Relaxed crystal structures

Co2Al2Si (Pbcn), no spin, relaxed in r2SCAN:
{"group": "Pbcn", "cell": {"a": 11.762, "b": 8.145, "c": 5.185}, "sites": [["Co", "8d", 0.2594, 0.1854, 0.2349], ["Co", "4c", 0, 0.5178, 0.25], ["Co", "4c", 0, 0.0174, 0.25], ["Al", "8d", 0.4322, 0.2528, 0.5058], ["Al", "8d", 0.343, 0.4275, 0.0615], ["Si", "8d", 0.1639, 0.4261, 0.3889]]}

Co3NiAlSi3 (P1), relaxed in r2SCAN:
{"group": "P1", "cell": {"a": 6.223, "b": 6.231, "c": 6.296, "alpha": 60.34, "beta": 60.52, "gamma": 60.12}, "sites": [["Co", "1a", 0, 0, 0], ["Co", "1a", -0.0002, 0.296, 0.196], ["Co", "1a", 0.4916, 0.5065, 0.5004], ["Co", "1a", 0.5046, 0.0159, 0.1965], ["Co", "1a", 0.7788, 0.0165, 0.6941], ["Co", "1a", 0.9969, 0.5131, 0.6949], ["Ni", "1a", 0.2874, 0.5122, 0.1923], ["Ni", "1a", 0.4988, 0.7937, 0.6971], ["Al", "1a", 0.1451, 0.1594, 0.5417], ["Al", "1a", 0.6473, 0.6615, 0.0424], ["Si", "1a", 0.1379, 0.6628, 0.8508], ["Si", "1a", 0.149, 0.8482, 0.3547], ["Si", "1a", 0.3314, 0.1619, 0.8543], ["Si", "1a", 0.6498, 0.1638, 0.3483], ["Si", "1a", 0.6583, 0.3419, 0.8472], ["Si", "1a", 0.8358, 0.6541, 0.3505]]}

Co3CuBeSi3 (R3), relaxed in r2SCAN:
{"group": "R3", "cell": {"a": 6.169, "c": 7.638}, "sites": [["Cu", "3a", 0, 0, 0], ["Co", "9b", 0.0203, 0.2714, 0.4752], ["Be", "3a", 0, 0, 0.6914], ["Si", "9b", 0.0846, 0.6942, 0.9194]]}

Co3NiAlSi3 (P1), relaxed in r2SCAN:
{"group": "P1", "cell": {"a": 4.414, "b": 4.441, "c": 4.436, "alpha": 89.53, "beta": 89.58, "gamma": 88.91}, "sites": [["Co", "1a", 0.145, 0.145, 0.145], ["Ni", "1a", 0.3416, 0.8517, 0.6303], ["Co", "1a", 0.8472, 0.6348, 0.3496], ["Co", "1a", 0.6227, 0.353, 0.8458], ["Al", "1a", 0.8324, 0.8432, 0.8438], ["Si", "1a", 0.6526, 0.1528, 0.3364], ["Si", "1a", 0.1378, 0.3391, 0.6557], ["Si", "1a", 0.3347, 0.6523, 0.1504]]}

Co3NiAlSi3 (P21), relaxed in r2SCAN:
{"group": "P2_1", "cell": {"a": 4.422, "b": 4.43, "c": 8.874, "beta": 89.51}, "sites": [["Ni", "2a", 0.639, 0.355, 0.0568], ["Al", "2a", 0.8505, 0.8463, 0.049], ["Co", "2a", 0.1552, 0.1478, 0.2065], ["Si", "2a", 0.3424, 0.6583, 0.2058], ["Co", "2a", 0.8558, 0.6431, 0.3087], ["Si", "2a", 0.6623, 0.155, 0.2995], ["Co", "2a", 0.3561, 0.8548, 0.4483], ["Si", "2a", 0.1599, 0.3442, 0.4533]]}

Co3NiAlSi3 (Pm), relaxed in r2SCAN:
{"group": "Pm", "cell": {"a": 5.435, "b": 2.901, "c": 5.97, "beta": 89.78}, "sites": [["Ni", "1a", 0.003, 0, 0.2], ["Co", "1a", 0.5252, 0, 0.3207], ["Co", "1b", 0.9976, 0.5, 0.7987], ["Co", "1b", 0.5096, 0.5, 0.6906], ["Si", "1a", 0.2021, 0, 0.566], ["Si", "1a", 0.695, 0, 0.9429], ["Si", "1b", 0.8247, 0.5, 0.445], ["Al", "1b", 0.3216, 0.5, 0.0628]]}
